Relaxed surfaces of In2TeZr2Si3 (Pmmm)

Miller indices refer to the conventional cell with roughly a = 3.7 Å, b = 3.7 Å, c = 49.1 Å. A slab's termination, or an adsorbate's site, needn't be the most stable one. Unless it was free, the lattice is the bulk crystal's, which may come from another functional.

A (001) slab (16 In, 24 Si, 8 Te and 16 Zr atoms), relaxed in r2SCAN+rVV10:
64
Lattice="3.6693 0 0 0 7.3763 0 0 0 64.5627" pbc="T T F"
In 0 1.844 7.843
Te 1.835 0.005 9.845
Te 1.835 3.683 9.845
Zr 0 1.844 11.28
Zr 0 5.532 11.282
Si 1.835 1.844 13.371
Si 0 3.692 13.361
Si 1.835 5.532 13.362
Si 0 7.373 13.361
Zr 1.835 0.001 15.523
Zr 1.835 3.687 15.523
Si 0 1.844 16.313
Si 0 5.532 16.307
Si 1.835 1.844 17.857
Si 1.835 5.532 17.851
Zr 0 0 18.637
Zr 0 3.688 18.637
Si 1.835 -0.001 20.799
Si 0 1.844 20.793
Si 1.835 3.689 20.799
Si 0 5.532 20.794
Zr 1.835 1.844 22.894
Zr 1.835 5.532 22.894
Te 0 0 24.259
Te 0 3.688 24.259
In 1.835 1.844 26.544
In 1.835 5.532 26.554
In 0 0.005 28.442
In 0 3.683 28.442
In 1.835 1.844 30.366
In 1.835 5.532 30.358
In 0 0 32.281
In 0 3.688 32.281
In 1.835 1.844 34.204
In 1.835 5.532 34.197
In 0 3.694 36.121
In 0 7.371 36.121
In 1.835 1.844 38.009
In 1.835 5.532 38.019
Te 0 0 40.303
Te 0 3.688 40.303
Zr 1.835 1.844 41.669
Zr 1.835 5.532 41.668
Si 1.835 0.001 43.764
Si 0 1.844 43.769
Si 1.835 3.688 43.764
Si 0 5.532 43.769
Zr 0 0 45.925
Zr 0 3.688 45.925
Si 1.835 1.844 46.711
Si 1.835 5.532 46.706
Si 0 5.532 48.25
Si 0 1.844 48.255
Zr 1.835 3.69 49.04
Zr 1.835 7.375 49.04
Si 0 0.004 51.202
Si 1.835 1.844 51.201
Si 0 3.685 51.202
Si 1.835 5.532 51.192
Zr 0 1.844 53.281
Zr 0 5.532 53.283
Te 1.835 3.693 54.717
Te 1.835 7.371 54.717
In 0 5.532 56.72

A (113) slab (40 In, 60 Si, 20 Te and 40 Zr atoms), relaxed in r2SCAN+rVV10 with the first 62 atoms held:
160
Lattice="5.2025 0 0 2.5612 50.1733 0 0 0 28.0093" pbc="T T F"
In 5.189 26.782 11.734
Te 3.909 2.114 11.8
Si 2.601 10.199 11.756
Si 2.575 43.997 11.811
Si 5.176 44.003 11.812
Zr 5.203 10.97 11.878
Si 3.882 36.461 11.941
Si 6.483 36.467 11.942
Zr 1.307 3.503 12.018
In 2.588 28.703 12.036
In 5.189 30.566 12.33
Zr 2.601 15.174 12.539
Si 6.483 40.894 12.639
Zr 3.909 7.697 12.679
Te 2.588 32.84 12.688
Si 1.307 8.47 12.801
Te 5.203 16.524 12.752
Zr 3.882 41.667 12.761
Zr 5.189 34.19 12.9
In 2.601 18.799 13.11
In 5.203 20.661 13.403
Zr 6.483 45.861 13.421
Si 1.307 12.897 13.498
Si 3.909 12.903 13.498
Si 2.615 5.361 13.628
Si 5.216 5.367 13.629
Zr 2.588 38.394 13.562
Te 3.882 47.25 13.64
In 2.601 22.582 13.706
Si 5.189 39.165 13.684
In 5.203 24.48 14.005
In 6.483 49.566 14.005
Si 5.216 9.794 14.326
In 2.601 26.377 14.303
Te 1.321 1.709 14.369
Zr 2.615 10.565 14.447
Si 2.588 43.599 14.382
Si 5.189 43.592 14.381
Si 3.895 36.062 14.512
Si 6.497 36.057 14.511
Zr 3.922 3.098 14.588
In 5.203 28.298 14.606
In 2.601 30.161 14.899
Zr 5.216 14.769 15.109
Zr 1.321 7.292 15.248
Si 3.895 40.489 15.209
Te 2.615 16.119 15.322
Te 5.203 32.436 15.257
Zr 6.497 41.263 15.331
Si 3.922 8.066 15.37
Zr 2.601 33.786 15.47
In 5.216 18.394 15.68
In 2.615 20.256 15.973
Zr 3.895 45.457 15.991
Si 1.321 12.498 16.068
Si 3.922 12.493 16.067
Zr 5.203 37.99 16.132
Si 2.628 4.963 16.198
Si 5.229 4.956 16.197
Te 6.497 46.846 16.21
In 5.216 22.178 16.275
Si 2.601 38.761 16.253
Te 2.567 34.309 7.143
Si 6.504 41.575 7.37
Zr 3.863 42.409 7.76
Te 3.902 47.446 7.807
Zr 5.17 35.122 7.959
In 1.445 20.238 8.206
Si 5.109 39.977 8.333
Zr 6.498 46.448 8.432
Si 1.531 13.768 8.524
In 4.079 21.925 8.463
Zr 2.53 39.244 8.537
In 1.689 23.79 8.63
Si 2.592 6.303 8.728
Si 5.116 6.268 8.733
In 5.898 49.804 8.736
In 4.499 25.528 8.778
Te 1.263 2.779 8.99
Si 5.113 10.207 8.973
Si 4.86 12.517 9.009
In 2.086 27.269 9.167
Si 2.594 44.3 9.296
Si 5.172 44.294 9.292
Zr 2.443 11.327 9.392
Si 3.865 36.939 9.425
Si 6.482 36.93 9.442
Zr 3.862 4.03 9.495
In 4.809 29.058 9.499
In 2.272 30.843 9.621
Si 3.763 8.486 9.826
Te 2.657 16.743 9.864
Zr 5.239 15.441 10.027
Te 5.162 33.232 10.032
Si 3.882 41.217 10.088
Zr 1.2 8.134 10.205
Zr 6.464 42 10.209
Zr 2.569 34.617 10.306
In 4.783 19.234 10.532
Zr 3.901 46.245 10.812
In 1.3 0.375 10.898
Si 1.36 13.287 10.959
Zr 5.182 38.838 11.01
Te 6.517 47.67 10.989
Si 2.596 5.786 11.134
Si 5.169 5.76 11.135
Si 3.856 13.273 11.085
In 2.329 21.143 11.053
Si 2.578 39.557 11.147
In 5.041 23.118 11.215
In 2.517 24.958 11.492
In 2.686 24.002 16.517
In 5.364 25.841 16.794
Si 2.625 9.402 16.863
Si 6.549 35.686 16.924
Si 2.607 43.174 16.876
Si 5.236 43.2 16.874
Te 3.888 1.29 17.021
Zr 5.223 10.121 16.999
In 2.874 27.816 16.956
Si 3.842 35.672 17.051
In 3.902 48.585 17.112
Zr 1.302 2.714 17.198
In 5.622 29.726 17.477
Zr 2.633 14.342 17.703
Zr 3.941 6.96 17.8
Zr 4.003 40.825 17.804
Si 1.321 7.742 17.921
Te 5.244 15.728 17.977
Zr 5.166 33.518 17.983
Te 2.546 32.217 18.146
Si 6.642 40.473 18.183
In 2.931 18.116 18.388
In 5.596 19.901 18.51
Zr 6.543 44.929 18.514
Si 1.338 12.021 18.585
Si 3.923 12.029 18.568
Zr 2.76 37.632 18.618
Si 2.609 4.66 18.713
Si 5.233 4.665 18.718
In 3.117 21.69 18.843
Si 5.545 36.442 19
Si 5.292 38.753 19.037
Te 3.939 46.18 19.019
In 5.907 23.432 19.231
Si 2.61 42.657 19.281
Si 5.289 42.692 19.277
In 7.068 49.329 19.274
In 3.513 25.17 19.379
Zr 2.672 9.716 19.472
In 6.326 27.034 19.547
Si 3.672 35.191 19.485
Zr 3.907 2.511 19.577
Si 5.296 8.983 19.676
In 3.757 28.722 19.804
Zr 5.235 13.837 20.05
Te 1.301 1.514 20.202
Zr 1.34 6.551 20.25
Si 3.901 7.385 20.639
Te 2.636 14.651 20.866

A (113) slab (40 In, 60 Si, 20 Te and 40 Zr atoms), relaxed in r2SCAN+rVV10 with the first 62 atoms held:
160
Lattice="5.2025 0 0 2.5612 50.1733 0 0 0 27.93" pbc="T T F"
Si 2.575 11.008 11.716
In 5.163 27.591 11.694
Te 3.882 2.923 11.76
Zr 5.176 11.779 11.838
Si 2.548 44.806 11.771
Si 5.149 44.812 11.772
Si 3.855 37.271 11.902
Si 6.456 37.276 11.902
Zr 1.281 4.312 11.979
In 2.561 29.512 11.997
In 5.163 31.375 12.29
Zr 2.575 15.983 12.5
Zr 3.882 8.506 12.639
Te 2.561 33.65 12.648
Si 6.456 41.703 12.6
Te 5.176 17.333 12.712
Zr 3.855 42.477 12.721
Si 1.281 9.279 12.761
Zr 5.163 35 12.861
In 2.575 19.608 13.07
In 5.176 21.47 13.364
Zr 6.456 46.67 13.382
Si 1.281 13.706 13.458
Si 3.882 13.712 13.459
Zr 2.561 39.203 13.523
Si 2.588 6.17 13.588
Si 5.189 6.176 13.589
Si 5.163 39.975 13.644
Te 3.855 48.06 13.6
In 2.575 23.391 13.666
In 3.895 0.202 13.965
In 5.176 25.289 13.965
Te 1.294 2.518 14.33
Si 5.189 10.603 14.286
In 2.575 27.186 14.264
Si 2.561 44.408 14.342
Si 5.163 44.402 14.341
Zr 2.588 11.375 14.407
Zr 3.895 3.908 14.548
Si 3.869 36.872 14.472
Si 6.47 36.866 14.471
In 5.176 29.108 14.566
In 2.575 30.97 14.86
Zr 5.189 15.578 15.069
Zr 1.294 8.101 15.209
Te 5.176 33.245 15.218
Si 3.869 41.299 15.169
Si 3.895 8.875 15.331
Te 2.588 16.928 15.282
Zr 6.47 42.072 15.291
Zr 2.575 34.595 15.43
In 5.189 19.203 15.64
In 2.588 21.066 15.933
Si 1.294 13.307 16.028
Si 3.895 13.302 16.028
Zr 3.869 46.266 15.951
Zr 5.176 38.799 16.092
Si 2.601 5.772 16.159
Si 5.203 5.765 16.158
In 5.189 22.987 16.236
Si 2.575 39.57 16.214
Te 6.47 47.655 16.17
Te 2.548 35.229 7.064
Si 1.224 10.24 7.56
Zr 3.851 9.375 7.667
Te 3.877 48.159 7.763
Zr 5.152 35.942 7.936
In 1.482 20.754 8.294
In 4.113 22.65 8.423
Si 5.14 40.865 8.423
Zr 6.472 47.205 8.438
Si 3.941 14.267 8.512
Si 1.271 14.386 8.531
Zr 2.537 40.019 8.532
Si 2.581 7.048 8.576
Si 5.132 7.059 8.566
In 1.675 24.486 8.571
In 3.256 0.369 8.67
In 4.518 26.295 8.718
Si 5.099 11.734 8.826
Te 1.253 3.569 8.952
In 2.096 28.025 9.132
Zr 2.507 12.113 9.303
Si 2.598 45.042 9.313
Si 5.114 45.07 9.323
In 4.799 29.822 9.449
Si 6.454 37.75 9.412
Si 3.849 37.757 9.417
Zr 3.861 4.794 9.455
In 2.244 31.578 9.568
Te 2.596 17.603 9.817
Si 3.794 42.213 9.773
Zr 5.174 16.254 9.926
Te 5.141 34.032 9.985
Zr 1.275 8.992 10.091
Si 3.923 9.797 10.21
Zr 6.41 42.805 10.179
Zr 2.547 35.431 10.27
In 4.572 20.064 10.517
Zr 3.869 47.041 10.763
In 1.284 1.188 10.854
Si 2.588 6.611 11.037
Si 5.157 6.604 11.033
Si 1.261 14.079 10.951
Si 3.874 14.081 10.951
In 2.201 22.061 11.014
Zr 5.155 39.664 11.001
Te 6.491 48.487 10.964
Si 2.587 40.451 11.101
In 4.935 23.977 11.176
In 2.454 25.779 11.436
In 2.695 24.799 16.494
Si 2.562 10.126 16.829
In 5.417 26.601 16.754
Zr 5.197 10.914 16.929
In 2.948 28.517 16.916
Si 2.561 43.966 16.893
Si 5.195 43.974 16.897
Te 3.861 2.091 16.966
Si 3.888 36.499 16.979
Si 6.478 36.497 16.979
In 3.865 49.39 17.076
Zr 1.28 3.536 17.167
In 5.78 30.514 17.413
Zr 2.602 15.147 17.66
Si 6.428 40.781 17.721
Zr 3.942 7.773 17.751
Zr 3.874 41.586 17.839
Te 5.21 16.546 17.945
Zr 5.177 34.324 18.004
Te 2.553 32.974 18.113
Si 1.355 8.365 18.157
In 2.905 19 18.362
Si 1.301 12.82 18.513
Si 3.898 12.828 18.518
In 5.553 20.756 18.481
Zr 6.491 45.784 18.475
Si 2.551 5.536 18.617
Si 5.238 5.508 18.608
Zr 2.642 38.465 18.627
In 3.054 22.553 18.798
Te 3.896 47.009 18.978
Si 5.253 38.844 19.104
In 5.834 24.283 19.212
In 4.534 0.035 19.26
Zr 2.613 10.559 19.398
In 3.474 26.092 19.359
Si 3.878 36.192 19.399
Si 6.41 36.311 19.418
Si 2.568 43.53 19.354
Si 5.22 43.518 19.364
Zr 3.88 3.373 19.492
Si 5.211 9.713 19.507
In 6.239 27.927 19.507
In 3.667 29.824 19.636
Zr 5.2 14.636 19.994
Te 1.272 2.419 20.167
Zr 6.5 41.203 20.263
Si 3.925 40.338 20.37
Te 2.601 15.349 20.866

A (001) slab (8 In, 12 Si, 4 Te and 8 Zr atoms), relaxed in r2SCAN+rVV10 with the first 25 atoms held:
32
Lattice="3.6693 0 0 0 3.6882 0 0 0 62.2181" pbc="T T F"
Si 0 0 13.336
Si 1.835 1.844 13.343
Zr 1.835 0 15.496
Si 0 1.844 16.279
Si 1.835 1.844 17.824
Zr 0 0 18.605
Si 1.835 0 20.766
Si 0 1.844 20.761
Zr 1.835 1.844 22.861
Te 0 0 24.227
In 1.835 1.844 26.53
In 0 0 28.416
In 1.835 1.844 30.36
In 0 0 32.281
In 1.835 1.844 34.202
In 0 0 36.147
In 1.835 1.844 38.033
Te 0 0 40.335
Zr 1.835 1.844 41.702
Si 1.835 0 43.796
Si 0 1.844 43.802
Zr 0 0 45.958
Si 1.835 1.844 46.738
Si 0 1.844 48.283
Zr 1.835 0 49.066
In 0 1.844 7.749
Te 1.835 0 9.846
Zr 0 1.844 11.26
Si 0 0 51.229
Si 1.835 1.844 51.223
Zr 0 1.844 53.338
Te 1.835 0 54.734

A (111) slab (32 In, 48 Si, 16 Te and 32 Zr atoms), relaxed in r2SCAN+rVV10 with the first 47 atoms held:
128
Lattice="5.2025 0 0 2.5879 49.6309 0 0 0 25.1894" pbc="T T F"
Te 1.294 2.41 10.714
In 5.189 26.802 10.692
Zr 3.895 3.814 10.788
In 2.588 28.744 10.794
In 5.189 30.627 10.893
Zr 1.294 8.054 11.011
Te 2.588 32.927 11.014
Si 3.895 8.835 11.052
Zr 5.189 34.291 11.085
Si 1.294 13.316 11.287
Si 3.895 13.311 11.286
Zr 2.588 38.541 11.308
Si 5.189 39.321 11.349
Si 2.588 43.802 11.584
Si 5.189 43.796 11.584
Si 2.601 5.835 12.196
Si 5.203 5.828 12.196
Si 2.601 10.31 12.431
Zr 5.203 11.09 12.472
Si 3.895 36.32 12.494
Si 6.497 36.315 12.494
Zr 2.601 15.34 12.695
Si 3.895 40.796 12.729
Te 5.203 16.704 12.767
Zr 6.497 41.577 12.77
In 2.601 19.004 12.888
In 5.203 20.887 12.986
Zr 3.895 45.817 12.992
In 2.601 22.829 13.088
Te 6.497 47.221 13.066
In 5.203 24.747 13.189
In 3.895 49.563 13.189
Te 3.909 2.273 13.312
In 2.601 26.666 13.29
Zr 1.307 3.678 13.386
In 5.203 28.608 13.392
In 2.601 30.491 13.491
Zr 3.909 7.917 13.608
Si 1.307 8.699 13.649
Te 5.203 32.79 13.611
Zr 2.601 34.155 13.683
Si 1.307 13.174 13.884
Si 3.909 13.18 13.884
Zr 5.203 38.405 13.906
Si 2.601 39.184 13.947
Si 2.601 43.66 14.182
Si 5.203 43.666 14.182
Te 5.196 16.311 7.008
Te 6.475 46.87 7.31
Si 3.911 40.924 7.409
Te 3.881 3.143 7.659
Zr 2.597 15.368 7.728
Zr 6.472 41.791 7.714
In 1.028 19.431 7.772
In 3.665 21.259 7.8
Zr 3.872 45.855 7.934
In 1.311 23.224 8.049
In 4.086 25.05 8.04
Te 5.197 33.579 7.978
In 1.582 26.854 8.062
In 4.135 28.774 8.154
In 6.692 30.476 8.184
Si 1.276 9.025 8.328
In 5.191 0.102 8.417
Zr 1.281 4.037 8.411
Zr 3.873 8.176 8.534
Si 2.52 39.434 8.538
Zr 2.589 34.512 8.694
Si 1.248 13.32 8.832
Si 3.927 13.294 8.819
Zr 5.143 38.71 8.792
Si 2.587 43.815 9.03
Si 5.176 43.822 9.048
Si 2.581 6.002 9.649
Si 5.197 6.015 9.643
Si 5.129 10.462 9.584
Zr 2.541 11.127 9.88
Si 3.891 36.493 9.945
Si 6.49 36.505 9.886
Zr 5.18 15.44 10.063
Te 2.582 16.885 10.079
Si 6.499 40.859 10.157
Zr 3.875 41.63 10.193
Zr 6.488 45.914 10.349
In 4.585 19.432 10.355
Te 3.884 47.296 10.36
In 2.041 21.141 10.513
In 4.744 23.006 10.585
In 2.346 24.902 10.694
In 5.935 49.607 10.917
Si 2.62 5.741 14.718
Si 5.224 5.742 14.721
Si 6.545 36.199 14.918
Si 5.165 10.081 15.015
Si 3.827 36.204 15.049
Zr 2.605 10.893 15.056
Zr 5.195 15.148 15.257
Zr 3.997 41.391 15.312
Te 2.575 16.419 15.638
In 1.239 19.304 15.608
Si 6.647 40.916 15.609
Zr 6.531 45.573 15.593
In 7.315 49.504 15.644
In 3.771 20.953 15.681
In 6.141 22.937 15.689
In 3.456 24.679 15.824
In 6.047 26.438 15.864
Te 3.918 46.896 15.9
Zr 3.929 3.708 15.976
In 3.522 28.353 15.991
In 6.181 30.052 16.138
Te 1.32 2.405 16.216
Zr 1.377 7.874 16.177
Zr 5.156 34.169 16.213
Si 1.301 12.989 16.353
Si 3.947 12.974 16.386
Zr 2.733 38.3 16.426
Te 2.539 32.901 16.532
Si 3.986 8.309 16.594
Si 2.582 43.351 16.591
Si 5.237 43.445 16.607
Si 5.27 39.453 16.795
Si 5.512 37.146 16.894
Si 2.62 5.701 17.163
Si 5.138 5.844 17.173
Zr 5.235 10.756 17.506
Si 3.641 35.962 17.531
Si 2.657 9.915 17.718

A (110) slab (32 In, 48 Si, 16 Te and 32 Zr atoms), relaxed in r2SCAN+rVV10 with the first 51 atoms held:
128
Lattice="5.2025 0 0 0 49.5627 0 0 0 25.4049" pbc="T T F"
Si 0.013 5.843 11.402
Si 2.615 5.836 11.402
Si 0.013 10.324 11.402
Zr 2.615 11.105 11.402
Zr 0.013 15.361 11.402
Te 2.615 16.727 11.402
In 0.013 19.03 11.402
In 2.615 20.916 11.402
In 0.013 22.86 11.402
In 2.615 24.781 11.402
In 0.013 26.702 11.402
In 2.615 28.647 11.402
In 0.013 30.533 11.402
Te 2.615 32.835 11.402
Zr 0.013 34.202 11.402
Zr 2.615 38.458 11.402
Si 0.013 39.238 11.402
Si 0.013 43.72 11.402
Si 2.615 43.726 11.402
In 3.922 0 12.702
Te 1.321 2.345 12.702
Zr 3.922 3.751 12.702
Zr 1.321 7.996 12.702
Si 3.922 8.779 12.702
Si 1.321 13.266 12.702
Si 3.922 13.261 12.702
Si 1.321 36.296 12.702
Si 3.922 36.302 12.702
Si 3.922 40.783 12.702
Zr 1.321 41.566 12.702
Zr 3.922 45.812 12.702
Te 1.321 47.218 12.702
Si 0.027 5.836 14.003
Si 2.628 5.843 14.003
Si 2.628 10.324 14.003
Zr 0.027 11.105 14.003
Zr 2.628 15.361 14.003
Te 0.027 16.727 14.003
In 2.628 19.03 14.003
In 0.027 20.916 14.003
In 2.628 22.86 14.003
In 0.027 24.781 14.003
In 2.628 26.702 14.003
In 0.027 28.647 14.003
In 2.628 30.533 14.003
Te 0.027 32.835 14.003
Zr 2.628 34.202 14.003
Zr 0.027 38.458 14.003
Si 2.628 39.238 14.003
Si 0.027 43.726 14.003
Si 2.628 43.72 14.003
Te 1.298 3.003 6.968
Te 1.3 46.559 6.966
Si 3.937 8.93 7.382
Si 3.87 40.673 7.41
Zr 1.295 8.047 7.642
Zr 1.287 41.485 7.636
Zr 3.898 3.964 7.657
Si 3.918 36.405 7.73
Si 1.381 36.527 7.734
Zr 3.9 45.593 7.654
In 2.574 49.556 7.917
Te 0.017 16.231 8.338
Te 0.033 33.032 8.511
Si 2.54 39.014 8.459
Si 2.546 10.357 8.59
In 1.626 19.306 8.724
In 1.531 30.186 8.726
In 4.295 21.043 8.796
In 1.778 22.964 8.823
In 4.396 24.744 8.757
In 1.748 26.52 8.802
In 4.198 28.477 8.752
Zr 2.616 34.347 8.817
Zr 5.151 38.536 8.833
Si 2.612 43.595 8.849
Si 5.202 5.946 8.868
Si 2.612 5.954 8.852
Zr 5.169 11.067 8.88
Si 5.197 43.607 8.861
Zr 2.613 15.268 9.001
Te 3.905 2.394 10
Te 3.9 47.167 9.997
Zr 1.308 3.791 10.059
Zr 3.901 8.078 10.125
Si 1.323 8.849 10.131
Si 1.312 13.212 10.091
Si 3.916 13.222 10.147
Si 1.358 40.675 10.105
Zr 3.918 41.491 10.148
Zr 1.303 45.77 10.052
Si 1.315 36.332 10.174
Si 3.908 36.335 10.171
In 0.735 49.556 10.432
Si 1.369 13.256 15.131
In 2.117 49.55 15.147
Zr 1.355 3.859 15.31
Zr 4.024 8.051 15.252
Si 3.852 13.244 15.259
Si 3.936 36.339 15.262
Si 1.331 36.353 15.267
Zr 4.007 41.47 15.284
Zr 1.334 45.691 15.323
Te 3.944 2.535 15.56
Si 1.471 8.52 15.569
Si 1.418 40.905 15.603
Te 3.929 46.996 15.58
Si 0.058 5.928 16.437
Si 2.603 6.033 16.424
Zr 0.031 34.293 16.397
Si 2.533 43.444 16.417
Si 0.007 43.633 16.427
Zr 2.755 11.08 16.525
Zr 5.18 15.215 16.531
Zr 2.661 38.484 16.484
In 3.589 21.112 16.633
In 0.861 23.065 16.6
In 3.424 24.843 16.645
In 0.844 26.637 16.574
In 3.521 28.546 16.606
In 1.046 19.419 16.67
In 0.987 30.31 16.67
Si 0.073 39.323 16.723
Si 0.092 9.913 16.835
Te 2.565 16.497 16.899
Si 0.331 12.215 17.054
Te 2.628 33.397 17.109
Si 3.659 13.362 17.749

A (112) slab (32 In, 48 Si, 16 Te and 32 Zr atoms), relaxed in r2SCAN+rVV10 with the first 50 atoms held:
128
Lattice="5.2025 0 0 -0.0267 49.835 0 0 0 25.1172" pbc="T T F"
Si 1.267 36.777 10.606
Si 3.869 36.782 10.606
In 5.176 25.189 10.697
Si 1.281 13.596 10.788
Si 3.882 13.601 10.788
In 2.575 27.099 10.898
In 5.176 29.034 11.101
Si 3.869 41.239 11.074
Zr 1.267 42.018 11.156
Si 2.588 6.076 11.306
Si 5.189 6.082 11.307
In 2.575 30.909 11.297
Te 5.176 33.199 11.538
Zr 3.869 46.24 11.599
Zr 2.575 34.558 11.68
Te 1.267 47.639 11.746
Si 5.189 10.54 11.775
Zr 2.588 11.316 11.856
In 3.895 0.136 11.99
Zr 5.176 38.791 12.125
Te 1.294 2.468 12.235
Si 2.575 39.567 12.206
Zr 5.189 15.548 12.301
Zr 3.895 3.866 12.382
Te 2.588 16.907 12.443
In 5.189 19.198 12.684
Si 2.575 44.024 12.674
Si 5.176 44.03 12.675
Zr 1.294 8.088 12.825
Si 3.895 8.867 12.907
In 2.588 21.073 12.88
In 5.189 23.007 13.083
Si 1.281 36.511 13.193
Si 3.882 36.505 13.193
In 2.588 24.918 13.284
Si 1.294 13.33 13.375
Si 3.895 13.324 13.375
In -0.013 26.828 13.485
In 2.588 28.762 13.688
Si 1.281 40.968 13.661
Zr 3.882 41.747 13.743
Si 0 5.805 13.893
Si 2.601 5.811 13.894
In -0.013 30.637 13.884
Te 2.588 32.928 14.125
Zr 1.281 45.969 14.186
Zr -0.013 34.287 14.267
Te 3.882 47.367 14.333
Si 2.601 10.268 14.362
Zr 0 11.044 14.443
Si 3.84 9.54 7.643
In 3.941 20.141 7.725
Si 2.831 44.639 7.658
Zr 1.256 8.68 7.815
In 1.348 21.889 7.866
In 1.602 25.512 8.012
In 4.062 23.699 8.088
Si 1.248 37.111 8.195
Si 3.899 37.208 8.222
Si 1.195 41.125 8.201
Si 0.958 43.436 8.247
In 4.241 27.264 8.287
Si 1.361 13.633 8.359
Si 3.897 13.778 8.372
In 1.524 29.203 8.445
In 4.077 30.862 8.612
Zr 3.735 42.248 8.644
Te 2.588 33.653 8.673
Si 2.542 6.405 8.815
Si 5.191 6.395 8.841
Te 3.904 47.64 8.832
Si 2.507 11.052 8.863
Zr 5.161 34.938 9.097
Zr 1.294 46.331 9.063
Zr 5.118 11.524 9.275
Si 5.025 39.626 9.34
Te 3.889 2.909 9.445
In 0.551 0.328 9.586
Te 0.008 17.056 9.573
Zr 2.474 39.107 9.589
Zr 2.584 15.714 9.702
Zr 1.282 4.193 9.833
In 2.024 19.54 10.124
Si 2.642 44.265 10.134
Zr 3.885 8.428 10.252
Si 1.327 9.24 10.335
Si 5.114 44.261 10.264
In 4.762 21.41 10.487
In 2.31 23.289 10.626
In 1.834 49.818 14.269
Zr 2.593 38.582 14.702
Si 5.173 39.363 14.77
Te 3.919 2.248 14.933
Zr 2.605 15.261 14.917
Zr 1.313 3.645 15.031
Te 0.007 16.685 15.142
Si 2.588 43.713 15.212
Si -0.016 43.699 15.264
Zr 3.96 7.925 15.407
In 3.618 19.645 15.498
In 0.985 21.235 15.569
Si 1.369 8.56 15.74
In 3.466 23.115 15.699
Si 1.289 36.304 15.718
Si 3.884 36.314 15.72
Si 1.309 13.004 15.898
Si 3.907 13.016 15.895
In 0.797 24.854 15.937
In 3.358 26.649 16.054
Zr 1.329 41.438 16.248
In 0.744 28.535 16.265
Si 0.055 5.701 16.36
Si 2.584 5.722 16.357
In 3.385 30.378 16.485
Si 3.95 40.696 16.461
Zr 2.597 34.155 16.65
Zr 3.895 45.616 16.557
In 0.01 49.615 16.776
Zr 2.627 10.788 16.912
Si 0.022 9.929 17.07
Zr -0.003 38.287 17.15
Zr 0.007 14.886 17.292
Te -0.006 33.223 17.296
Te 1.295 46.519 17.321
Zr 3.919 3.636 17.389
Si 2.554 39.154 17.51
Te 1.314 2.606 18.008
Te 2.611 15.576 18.152

A (112) slab (32 In, 48 Si, 16 Te and 32 Zr atoms), relaxed in r2SCAN+rVV10 with the first 48 atoms held:
128
Lattice="5.2025 0 0 -0.0267 49.835 0 0 0 25.2139" pbc="T T F"
In 2.601 18.926 10.78
Si -0.013 43.753 10.771
Si 2.588 43.759 10.771
Zr 3.909 7.817 10.922
Si 1.307 8.596 11.004
In 0 20.801 10.977
In 2.601 22.736 11.18
Si 1.294 36.234 11.289
Si 3.895 36.239 11.29
In 0 24.646 11.381
Si 1.307 13.053 11.471
Si 3.909 13.058 11.472
In 2.601 26.556 11.581
In 0 28.491 11.784
Si 3.895 40.696 11.758
Zr 1.294 41.475 11.839
Si 0.013 5.539 11.99
Si 2.615 5.533 11.99
In 2.601 30.366 11.981
Te 0 32.656 12.221
Zr 3.895 45.697 12.282
Zr 2.601 34.015 12.364
Te 1.294 47.096 12.429
Si 0.013 9.996 12.458
Zr 2.615 10.773 12.54
In 3.895 49.428 12.674
Zr 0 38.247 12.808
Te 1.321 1.924 12.919
Si 2.601 39.024 12.89
Zr 0.013 15.005 12.984
Zr 3.922 3.323 13.066
Te 2.615 16.364 13.127
In 0.013 18.655 13.367
Si 0 43.487 13.358
Si 2.601 43.481 13.358
Zr 1.321 7.545 13.509
Si 3.922 8.324 13.591
In 2.615 20.53 13.564
In 0.013 22.464 13.767
Si 1.307 35.968 13.877
Si 3.909 35.962 13.876
In 2.615 24.374 13.968
Si 1.321 12.787 14.059
Si 3.922 12.781 14.058
In 0.013 26.285 14.168
Si 1.307 40.425 14.345
In 2.615 28.219 14.371
Zr 3.909 41.203 14.426
Te 1.292 3.142 7.277
Te 2.612 16.218 7.324
Si 2.555 39.69 7.627
Zr 5.172 38.825 7.799
Zr 0.009 15.309 8.015
In 2.607 0.191 8.097
Zr 3.893 4.011 8.06
In 4.405 19.083 8.187
Si 3.89 8.931 8.292
Si 0.073 43.767 8.338
Si 2.598 43.915 8.349
Zr 1.286 8.081 8.45
In 1.839 21.051 8.413
In 4.454 22.923 8.623
In 1.837 24.743 8.75
Si 3.908 36.539 8.833
Si 1.258 36.558 8.809
Si 1.217 41.197 8.852
Si 1.34 13.166 9.011
Si 3.875 13.19 9.017
In 4.359 26.49 8.968
In 1.492 28.534 9.102
In 4.038 30.137 9.239
Zr 3.829 41.672 9.259
Si 2.603 5.872 9.446
Te 2.632 33.038 9.395
Si 5.193 5.859 9.451
Te 3.909 47.141 9.473
Si 2.544 10.299 9.626
Zr 1.288 45.842 9.67
Zr 0.009 34.334 9.82
Zr 5.159 10.947 9.953
Te 3.891 2.225 10.243
Zr 2.598 38.578 10.235
Si 0.038 39.391 10.32
In 0.535 49.451 10.336
Zr 1.298 3.613 10.436
Zr 2.613 15.246 10.351
Te 0.029 16.665 10.458
Si 0.027 5.313 14.502
Si 2.639 5.315 14.506
In 0.077 29.902 14.514
Te 2.586 32.338 14.884
Zr 1.322 45.409 14.902
Si 2.575 9.633 15.027
Zr 0.003 33.772 14.995
Zr 0.017 10.444 15.111
Te 3.932 46.814 15.109
In 1.951 49.419 15.091
Zr 2.66 38.072 15.396
Zr 2.606 14.683 15.534
Zr 1.34 3.222 15.645
Si 0.071 38.724 15.719
Te 3.931 1.909 15.826
Si 0.017 43.157 15.892
Si 2.617 43.17 15.885
Te 5.185 15.98 15.953
Zr 3.99 7.368 16.071
In 3.8 18.897 16.112
In 1.137 20.502 16.259
Si 1.276 35.848 16.336
Si 3.947 35.826 16.326
In 3.481 22.538 16.396
Si 1.397 7.778 16.511
Si 1.36 12.457 16.546
Si 3.913 12.475 16.513
In 0.811 24.278 16.609
In 3.411 26.086 16.722
Si 0.035 5.15 16.943
Zr 1.328 40.945 16.896
Si 2.551 5.283 16.961
In 0.86 27.95 16.993
In 3.534 29.983 17.126
Si 3.926 40.083 17.054
Zr 2.609 33.704 17.321
Zr 3.923 45.039 17.281
Zr 2.645 10.18 17.548
Si 0.068 9.323 17.716
Te 0.007 32.799 18.024
Te 1.325 45.774 18.109
